Relaxed structures from a DFT study of the Σ57 (871)[-111] symmetric tilt grain boundary in bcc Ta

They can include metastable forms and reference structures, such as a clean host or a free molecule. Learned potentials proposed many of the starting structures, and made any amorphous part.

One form of the boundary (Ta114), relaxed in r2SCAN:
114
Lattice="2.8621 0 0 0 20.3723 0 0 0 35.3779" pbc="T T T"
Ta 1.743 1.856 -0.002
Ta 0.575 4.364 0.555
Ta 2.426 7.026 0.822
Ta 1.68 9.961 1.531
Ta 0.847 12.681 1.706
Ta 2.77 15.339 1.746
Ta 1.812 17.998 1.743
Ta 0.93 0.316 1.996
Ta 2.449 2.633 2.912
Ta 1.432 5.27 3.026
Ta 0.351 7.988 3.141
Ta 0.909 16.706 4.05
Ta 2.727 19.427 4.036
Ta 2.851 11.384 4.126
Ta 1.875 14.047 4.105
Ta 1.391 9.151 5.249
Ta 0.386 3.813 5.376
Ta 2.308 6.441 5.386
Ta 1.251 1.109 5.469
Ta 1.863 18.348 6.252
Ta 0.017 15.616 6.423
Ta 1.036 13.007 6.599
Ta 2.265 10.577 7.285
Ta 0.339 7.895 7.632
Ta 1.296 5.203 7.706
Ta 2.211 2.522 7.777
Ta 0.205 20.207 8.058
Ta 1.012 17.363 8.591
Ta 2.007 14.682 8.888
Ta 0.25 12.116 9.35
Ta 1.25 9.458 9.784
Ta 2.205 6.768 9.989
Ta 0.272 4.064 10.076
Ta 1.186 1.383 10.236
Ta 2.092 19.091 10.597
Ta 0.142 16.364 11.031
Ta 1.151 13.696 11.458
Ta 2.157 11.046 11.898
Ta 0.256 8.379 12.221
Ta 1.198 5.687 12.365
Ta 2.134 2.997 12.48
Ta 0.203 0.311 12.722
Ta 1.15 18.001 13.103
Ta 2.129 15.302 13.557
Ta 0.244 12.619 14.021
Ta 1.191 9.975 14.426
Ta 2.121 7.322 14.657
Ta 0.2 4.644 14.761
Ta 1.138 1.931 14.881
Ta 2.085 19.599 15.183
Ta 0.231 16.927 15.632
Ta 1.282 14.272 16.087
Ta 2.167 11.549 16.578
Ta 0.202 8.903 16.954
Ta 2.042 3.535 17.109
Ta 1.112 6.237 17.072
Ta 0.144 0.834 17.262
Ta 1.119 18.517 17.687
Ta 2.287 16.008 18.244
Ta 0.436 13.346 18.511
Ta 1.182 10.411 19.22
Ta 1.05 2.374 19.432
Ta 0.092 5.033 19.435
Ta 2.015 7.691 19.395
Ta 1.932 20.056 19.685
Ta 0.413 17.739 20.601
Ta 1.43 15.103 20.715
Ta 2.511 12.384 20.83
Ta 0.135 0.946 21.725
Ta 1.953 3.666 21.739
Ta 0.987 6.325 21.794
Ta 0.011 8.988 21.815
Ta 1.471 11.222 22.938
Ta 0.554 13.931 23.075
Ta 2.476 16.559 23.065
Ta 1.611 19.263 23.158
Ta 0.999 2.024 23.941
Ta 2.845 4.756 24.112
Ta 1.826 7.366 24.287
Ta 0.597 9.795 24.974
Ta 2.523 12.477 25.321
Ta 1.566 15.169 25.395
Ta 0.651 17.851 25.466
Ta 2.657 0.165 25.747
Ta 1.851 3.009 26.28
Ta 0.855 5.69 26.577
Ta 2.612 8.256 27.039
Ta 1.612 10.914 27.473
Ta 0.658 13.605 27.678
Ta 2.59 16.309 27.765
Ta 1.676 18.989 27.925
Ta 0.77 1.281 28.286
Ta 2.72 4.008 28.72
Ta 1.711 6.676 29.147
Ta 0.705 9.326 29.587
Ta 2.606 11.993 29.91
Ta 1.664 14.685 30.054
Ta 0.729 17.375 30.169
Ta 2.659 20.061 30.411
Ta 1.712 2.371 30.792
Ta 0.733 5.07 31.246
Ta 2.618 7.753 31.71
Ta 1.671 10.397 32.115
Ta 0.741 13.05 32.346
Ta 2.662 15.728 32.45
Ta 1.724 18.442 32.57
Ta 0.777 0.773 32.872
Ta 2.631 3.445 33.321
Ta 1.58 6.101 33.776
Ta 0.695 8.824 34.267
Ta 2.66 11.469 34.643
Ta 1.75 14.135 34.761
Ta 0.82 16.838 34.798
Ta 2.718 19.538 34.951

One form of the boundary (Ta110), relaxed in r2SCAN:
110
Lattice="2.8621 0 0 0 20.3723 0 0 0 34.1405" pbc="T T T"
Ta 2.166 15.239 0.041
Ta 1.236 17.867 0.454
Ta 0.268 0.127 0.754
Ta 2.166 2.801 0.955
Ta 1.238 5.545 1.098
Ta 0.299 8.282 1.333
Ta 2.147 10.955 1.723
Ta 1.103 13.608 2.142
Ta 0.234 16.315 2.62
Ta 2.193 18.939 3.038
Ta 1.264 1.221 3.211
Ta 0.335 3.928 3.296
Ta 2.243 6.658 3.425
Ta 1.265 9.356 3.809
Ta 0.096 11.867 4.315
Ta 1.951 14.524 4.562
Ta 1.211 17.447 5.314
Ta 0.374 20.166 5.512
Ta 2.287 2.444 5.588
Ta 1.333 5.105 5.595
Ta 0.456 7.806 5.817
Ta 1.971 10.119 6.702
Ta 0.952 12.747 6.784
Ta 2.727 15.455 6.883
Ta 1.406 1.185 7.941
Ta 0.433 3.843 7.908
Ta 2.236 6.544 7.86
Ta 2.422 18.911 7.96
Ta 0.942 16.633 8.969
Ta 1.827 13.919 9.131
Ta 2.757 11.287 9.161
Ta 0.748 8.58 9.306
Ta 1.392 5.524 10.112
Ta 2.395 2.807 10.294
Ta 0.578 0.218 10.445
Ta 1.782 18.132 10.991
Ta 2.725 15.421 11.335
Ta 0.804 12.689 11.451
Ta 1.709 10.007 11.595
Ta 2.57 7.34 11.964
Ta 0.532 4.561 12.483
Ta 1.538 1.895 12.767
Ta 2.64 19.688 13.117
Ta 0.787 17.022 13.459
Ta 1.719 14.283 13.66
Ta 2.633 11.551 13.833
Ta 0.7 8.875 14.112
Ta 1.611 6.232 14.542
Ta 2.521 3.559 14.956
Ta 0.672 0.911 15.308
Ta 1.693 18.638 15.607
Ta 2.637 15.927 15.831
Ta 0.698 13.177 16.008
Ta 1.649 10.47 16.286
Ta 2.622 7.795 16.683
Ta 0.696 5.133 17.111
Ta 1.626 2.505 17.525
Ta 2.594 20.245 17.824
Ta 0.696 17.571 18.025
Ta 1.624 14.827 18.168
Ta 2.563 12.091 18.403
Ta 0.715 9.417 18.793
Ta 1.759 6.764 19.213
Ta 2.628 4.057 19.69
Ta 0.669 1.433 20.108
Ta 1.598 19.152 20.281
Ta 2.527 16.444 20.366
Ta 0.619 13.715 20.495
Ta 1.597 11.017 20.879
Ta 2.766 8.506 21.386
Ta 0.911 5.848 21.633
Ta 1.651 2.925 22.385
Ta 2.488 0.207 22.582
Ta 1.529 15.268 22.666
Ta 0.575 17.928 22.658
Ta 2.407 12.566 22.887
Ta 0.891 10.253 23.772
Ta 1.91 7.625 23.855
Ta 0.135 4.917 23.953
Ta 0.626 13.828 24.93
Ta 0.44 1.461 25.03
Ta 2.429 16.529 24.979
Ta 1.456 19.188 25.011
Ta 1.92 3.739 26.039
Ta 1.035 6.453 26.202
Ta 0.105 9.085 26.231
Ta 2.114 11.792 26.377
Ta 1.47 14.848 27.182
Ta 0.467 17.565 27.364
Ta 2.284 20.154 27.516
Ta 1.08 2.24 28.061
Ta 0.137 4.952 28.405
Ta 2.058 7.683 28.521
Ta 1.153 10.365 28.665
Ta 0.292 13.032 29.034
Ta 2.33 15.811 29.553
Ta 1.324 18.477 29.837
Ta 0.222 0.685 30.187
Ta 2.076 3.351 30.529
Ta 1.143 6.089 30.73
Ta 0.229 8.821 30.903
Ta 2.163 11.498 31.182
Ta 1.251 14.14 31.612
Ta 0.341 16.813 32.026
Ta 2.19 19.461 32.378
Ta 1.169 1.734 32.678
Ta 0.225 4.445 32.901
Ta 2.164 7.195 33.078
Ta 1.213 9.903 33.356
Ta 0.24 12.577 33.753

One form of the boundary (Ta108), relaxed in r2SCAN:
108
Lattice="2.8621 0 0 0 20.3723 0 0 0 33.5209" pbc="T T T"
Ta 1.287 18.105 0.355
Ta 0.273 0.394 0.597
Ta 2.137 3.073 0.856
Ta 1.193 5.809 1.131
Ta 0.251 8.552 1.416
Ta 2.134 11.241 1.746
Ta 1.19 13.906 2.14
Ta 0.285 16.518 2.574
Ta 2.207 19.148 2.851
Ta 1.228 1.439 3.043
Ta 0.277 4.171 3.238
Ta 2.199 6.919 3.512
Ta 1.192 9.611 3.884
Ta 0.139 12.267 4.25
Ta 2.135 14.971 4.742
Ta 1.252 17.593 5.155
Ta 0.325 20.239 5.313
Ta 2.242 2.564 5.409
Ta 1.282 5.293 5.578
Ta 0.309 8.003 5.971
Ta 2.001 10.518 6.448
Ta 0.986 13.172 6.672
Ta 0.263 16.099 7.442
Ta 2.296 18.821 7.625
Ta 1.341 1.095 7.7
Ta 0.377 3.746 7.728
Ta 2.36 6.444 7.964
Ta 1.013 8.754 8.853
Ta 2.857 11.384 8.916
Ta 1.764 14.086 8.987
Ta 2.345 2.509 10.043
Ta 1.272 5.199 10.006
Ta 1.491 17.574 10.083
Ta 0.467 20.221 10.055
Ta 2.857 15.27 11.053
Ta 1.796 9.929 11.312
Ta 0.861 12.556 11.258
Ta 2.638 7.222 11.481
Ta 0.443 4.212 12.269
Ta 1.45 1.5 12.426
Ta 2.5 19.278 12.552
Ta 0.816 16.796 13.048
Ta 1.758 14.07 13.432
Ta 2.701 11.335 13.598
Ta 0.745 8.663 13.763
Ta 1.611 6.015 14.15
Ta 2.443 3.262 14.646
Ta 0.6 0.596 14.881
Ta 1.687 18.362 15.163
Ta 2.684 15.674 15.51
Ta 0.747 12.924 15.78
Ta 1.682 10.209 16.009
Ta 2.608 7.549 16.308
Ta 0.646 4.928 16.739
Ta 1.575 2.267 17.115
Ta 2.589 19.979 17.357
Ta 0.725 17.299 17.617
Ta 1.669 14.563 17.891
Ta 2.611 11.82 18.177
Ta 0.728 9.131 18.507
Ta 1.672 6.466 18.901
Ta 2.577 3.854 19.334
Ta 0.655 1.224 19.611
Ta 1.634 18.933 19.803
Ta 2.585 16.202 19.998
Ta 0.663 13.453 20.273
Ta 1.67 10.761 20.645
Ta 2.723 8.105 21.01
Ta 0.727 5.401 21.503
Ta 1.61 2.779 21.915
Ta 2.537 0.133 22.073
Ta 0.62 17.808 22.169
Ta 1.58 15.079 22.338
Ta 2.553 12.369 22.732
Ta 0.861 9.854 23.209
Ta 1.876 7.2 23.432
Ta 2.599 4.273 24.203
Ta 0.566 1.552 24.386
Ta 2.486 16.627 24.488
Ta 1.521 19.277 24.46
Ta 0.502 13.929 24.724
Ta 1.849 11.618 25.614
Ta 1.098 6.286 25.748
Ta 0.005 8.988 25.676
Ta 2.395 0.151 26.815
Ta 1.371 2.799 26.843
Ta 1.59 15.173 26.766
Ta 0.517 17.863 26.803
Ta 0.005 5.103 27.813
Ta 2.001 7.817 28.019
Ta 1.066 10.443 28.072
Ta 0.224 13.15 28.241
Ta 2.419 16.161 29.03
Ta 1.412 18.872 29.186
Ta 0.362 1.094 29.312
Ta 2.046 3.577 29.808
Ta 1.104 6.303 30.193
Ta 0.161 9.038 30.358
Ta 2.117 11.709 30.523
Ta 1.251 14.357 30.91
Ta 0.419 17.11 31.406
Ta 2.262 19.776 31.641
Ta 1.175 2.01 31.924
Ta 0.178 4.698 32.27
Ta 2.115 7.448 32.54
Ta 1.18 10.164 32.77
Ta 0.254 12.823 33.068
Ta 2.216 15.444 33.5

One form of the boundary (Ta106), relaxed in r2SCAN:
106
Lattice="2.8621 0 0 0 20.3723 0 0 0 32.9108" pbc="T T T"
Ta 2.523 19.627 0.287
Ta 1.508 1.94 0.482
Ta 0.66 4.688 0.908
Ta 2.655 7.327 1.296
Ta 1.744 9.986 1.456
Ta 0.795 12.705 1.641
Ta 2.718 15.431 2.058
Ta 1.549 17.924 2.59
Ta 0.513 0.167 2.714
Ta 2.372 2.894 2.835
Ta 1.68 5.873 3.582
Ta 0.84 8.58 3.752
Ta 2.769 11.204 3.815
Ta 1.899 13.914 4.038
Ta 0.532 16.215 5.038
Ta 1.406 1.176 5.079
Ta 0.321 3.867 5.1
Ta 2.386 18.875 5.072
Ta 0.809 12.741 6.1
Ta 0.061 7.396 6.211
Ta 1.906 10.037 6.151
Ta 1.416 5.093 7.138
Ta 2.295 2.399 7.389
Ta 0.398 20.124 7.424
Ta 1.346 17.472 7.491
Ta 2.165 14.75 7.674
Ta 0.038 11.841 8.414
Ta 1.05 9.179 8.61
Ta 2.216 6.657 9.102
Ta 0.332 3.942 9.534
Ta 1.3 1.218 9.719
Ta 2.242 18.897 9.808
Ta 0.294 16.255 9.961
Ta 1.175 13.637 10.385
Ta 2.051 10.934 10.815
Ta 0.238 8.267 11.158
Ta 1.243 5.565 11.572
Ta 2.198 2.82 11.892
Ta 0.3 0.097 12.088
Ta 1.252 17.807 12.269
Ta 2.174 15.195 12.564
Ta 0.228 12.584 12.963
Ta 1.174 9.909 13.283
Ta 2.146 7.188 13.617
Ta 0.243 4.452 13.988
Ta 1.234 1.746 14.299
Ta 2.224 19.426 14.513
Ta 0.3 16.755 14.794
Ta 1.214 14.142 15.19
Ta 2.135 11.506 15.481
Ta 0.203 8.812 15.718
Ta 1.143 6.072 16.04
Ta 2.133 3.371 16.445
Ta 0.339 0.746 16.742
Ta 1.354 18.432 16.938
Ta 2.202 15.685 17.364
Ta 0.207 13.046 17.752
Ta 1.118 10.386 17.912
Ta 2.067 7.667 18.096
Ta 0.144 4.941 18.514
Ta 1.313 2.448 19.046
Ta 2.349 20.205 19.17
Ta 0.49 17.478 19.291
Ta 1.182 14.499 20.037
Ta 2.022 11.792 20.207
Ta 0.093 9.169 20.27
Ta 0.963 6.459 20.494
Ta 0.476 1.497 21.527
Ta 2.33 4.157 21.494
Ta 1.457 19.196 21.535
Ta 2.541 16.506 21.555
Ta 2.053 7.631 22.555
Ta 0.957 10.335 22.607
Ta 2.801 12.976 22.666
Ta 1.446 15.279 23.593
Ta 0.567 17.974 23.845
Ta 2.464 0.249 23.879
Ta 1.516 2.901 23.947
Ta 0.697 5.623 24.129
Ta 2.824 8.532 24.869
Ta 1.812 11.193 25.066
Ta 0.646 13.715 25.558
Ta 2.53 16.43 25.989
Ta 1.562 19.154 26.174
Ta 0.62 1.476 26.263
Ta 2.568 4.118 26.416
Ta 1.687 6.735 26.84
Ta 0.811 9.438 27.27
Ta 2.624 12.105 27.614
Ta 1.619 14.808 28.028
Ta 0.664 17.552 28.348
Ta 2.562 20.275 28.543
Ta 1.61 2.565 28.724
Ta 0.688 5.177 29.019
Ta 2.634 7.788 29.418
Ta 1.688 10.463 29.738
Ta 0.716 13.184 30.072
Ta 2.619 15.92 30.444
Ta 1.628 18.626 30.755
Ta 0.639 0.946 30.969
Ta 2.563 3.617 31.249
Ta 1.648 6.23 31.645
Ta 0.727 8.866 31.936
Ta 2.659 11.56 32.174
Ta 1.719 14.3 32.496
Ta 0.729 17.001 32.901

The cleaved cell (Ta114, net moment 0.9 μB), relaxed in r2SCAN:
114
Lattice="2.8621 0 0 0 20.3723 0 0 0 48.3779" pbc="T T F"
Ta 2.057 18.394 6.847
Ta 0.218 15.844 7.142
Ta 1.127 13.191 7.504
Ta 2.086 10.545 7.82
Ta 0.189 7.918 8.115
Ta 1.148 5.271 8.333
Ta 2.055 2.593 8.503
Ta 0.232 20.191 8.709
Ta 1.133 17.482 9.187
Ta 2.093 14.793 9.545
Ta 0.175 12.128 9.897
Ta 1.136 9.471 10.225
Ta 2.098 6.803 10.477
Ta 0.194 4.117 10.65
Ta 1.142 1.432 10.837
Ta 2.097 19.138 11.24
Ta 0.192 16.424 11.644
Ta 1.144 13.722 12.038
Ta 2.09 11.052 12.396
Ta 0.186 8.395 12.707
Ta 1.145 5.728 12.901
Ta 2.095 3.048 13.065
Ta 0.207 0.37 13.321
Ta 1.157 18.035 13.718
Ta 2.126 15.315 14.156
Ta 0.223 12.621 14.557
Ta 1.152 9.987 14.949
Ta 2.086 7.354 15.192
Ta 0.178 4.693 15.324
Ta 1.131 1.981 15.469
Ta 2.087 19.631 15.773
Ta 0.238 16.941 16.223
Ta 1.279 14.277 16.65
Ta 2.151 11.555 17.118
Ta 0.175 8.921 17.503
Ta 1.099 6.27 17.631
Ta 2.036 3.574 17.681
Ta 0.148 0.864 17.837
Ta 1.127 18.541 18.262
Ta 2.289 16.033 18.816
Ta 0.436 13.368 19.054
Ta 1.169 10.422 19.792
Ta 1.046 2.397 20.006
Ta 0.08 5.049 20.004
Ta 1.995 7.701 19.963
Ta 1.928 20.077 20.251
Ta 0.43 17.776 21.189
Ta 1.442 15.143 21.284
Ta 2.529 12.426 21.363
Ta 0.154 0.94 22.287
Ta 1.943 3.644 22.322
Ta 0.967 6.313 22.364
Ta 2.822 8.972 22.408
Ta 1.443 11.258 23.437
Ta 0.564 13.964 23.629
Ta 2.494 16.589 23.652
Ta 1.651 19.297 23.791
Ta 0.974 1.958 24.537
Ta 2.835 4.693 24.692
Ta 1.802 7.298 24.858
Ta 0.615 9.77 25.442
Ta 2.533 12.473 25.837
Ta 1.582 15.179 25.965
Ta 0.673 17.851 26.079
Ta 2.671 0.141 26.42
Ta 1.837 2.93 26.883
Ta 0.833 5.618 27.14
Ta 2.618 8.218 27.522
Ta 1.615 10.894 27.939
Ta 0.672 13.607 28.204
Ta 2.606 16.303 28.364
Ta 1.679 18.961 28.593
Ta 0.767 1.233 28.959
Ta 2.707 3.933 29.319
Ta 1.709 6.612 29.651
Ta 0.711 9.291 30.034
Ta 2.619 11.994 30.374
Ta 1.674 14.696 30.612
Ta 0.717 17.368 30.835
Ta 2.637 20.022 31.133
Ta 1.699 2.308 31.467
Ta 0.749 4.995 31.793
Ta 2.646 7.686 32.148
Ta 1.686 10.384 32.501
Ta 0.732 13.075 32.815
Ta 2.63 15.753 33.06
Ta 1.673 18.419 33.321
Ta 0.722 0.72 33.638
Ta 2.637 3.398 33.954
Ta 1.674 6.087 34.273
Ta 0.73 8.789 34.625
Ta 2.651 11.475 34.989
Ta 1.674 14.137 35.277
Ta 0.711 16.809 35.523
Ta 2.621 19.492 35.806
Ta 1.669 1.8 36.115
Ta 0.717 4.486 36.427
Ta 2.628 7.184 36.756
Ta 1.675 9.88 37.101
Ta 0.712 12.54 37.497
Ta 2.615 15.211 37.733
Ta 1.66 17.896 37.983
Ta 0.711 0.203 38.28
Ta 2.622 2.875 38.588
Ta 1.678 5.555 38.891
Ta 0.715 8.245 39.199
Ta 2.672 10.944 39.643
Ta 1.617 13.679 39.865
Ta 0.702 16.341 40.084
Ta 2.616 19.001 40.355
Ta 1.667 1.286 40.659
Ta 0.715 3.964 40.951
Ta 2.664 6.629 41.27
Ta 1.64 9.184 41.531
